Crystal record: Cr7Ge (Pm-3)

Cr7Ge was modelled from V7Ge (Pm-3; itself a constructed crystal) by replacing V by Cr.

Structure relaxed by r2SCAN in our DFT code. Also run on that structure: RPA@r2SCAN (VASP). Relaxed separately: the hybrid HSE06 (our DFT code) and PBEsol (our DFT code).

Computing times, on virtual CPUs of a shared AMD EPYC server
Method | k-points | One run
r2SCAN (our DFT code) | 8×8×8 | 36 s on 1 CPU
PBEsol (our DFT code) | 8×8×8 | 19 s on 1 CPU
r2SCAN+rVV10 (our DFT code) | 8×8×8 | 24 s on 1 CPU
MS-PBEl (VASP) | 8×8×8 | not given
HSE06 (our DFT code) | 7×7×7 | 44 s on 4 CPUs
RPA@r2SCAN (VASP) | n/a | not given
One run is the wall time to compute the 8-atom cell from scratch, at fixed geometry with those k-points, plus any analysis of its bands, orbitals and charges, which differs between methods. The RPA's time for a cell covers about twenty starts of its program, on the primitive cell and several k-meshes, which count as one run.

The properties listed below are for a state with no moment on Cr. The RPA's numerical error is about 5 meV per atom in a crystal with a clear gap and 15 in one without, or at times three times that, so it doesn't resolve smaller differences. Its formation energies count from magnetic elements whose own energies can be 0.1 to 0.2 eV per atom off. HSE06 tends to make a metal's bands too wide and its moments too large, so a GGA is often nearer to measurement. The density of states is a broadened average over interpolated bands, and can be 20% or more from the value at the Fermi level itself.

Formation energy (eV/atom): r2SCAN gives 0.258, HSE06 gives 0.975, PBEsol gives −0.014, RPA@r2SCAN gives 0.000
Volume per atom (Å³): r2SCAN gives 11.65, HSE06 gives 11.43, PBEsol gives 11.50
Bulk modulus (GPa): r2SCAN gives 258, HSE06 gives 273, PBEsol gives 261
Density of states at E_F (states/eV per atom): r2SCAN gives 0.76, HSE06 gives 0.44, PBEsol gives 0.91
Shear modulus (GPa): r2SCAN gives 117, HSE06 gives 114, PBEsol gives 117
Debye temperature from elasticity (K): r2SCAN gives 569, HSE06 gives 560, PBEsol gives 569

It has no band gap in r2SCAN, and the states at the Fermi level are mainly Cr d. It has none in HSE06 either.

At 0 K, PBEsol finds no imaginary vibration at the zone centre. In r2SCAN it is unstable against its elements.

The crystal is cubic (Pm-3). Its primitive cell in fractional coordinates:
a, b, c = 4.534, 4.534, 4.534 Å; α, β, γ = 90°, 90°, 90°
Cr 0 0 0
Cr 0.2466 0 0.5
Cr 0.7534 0 0.5
Cr 0.5 0.2466 0
Cr 0.5 0.7534 0
Cr 0 0.5 0.2466
Cr 0 0.5 0.7534
Ge 0.5 0.5 0.5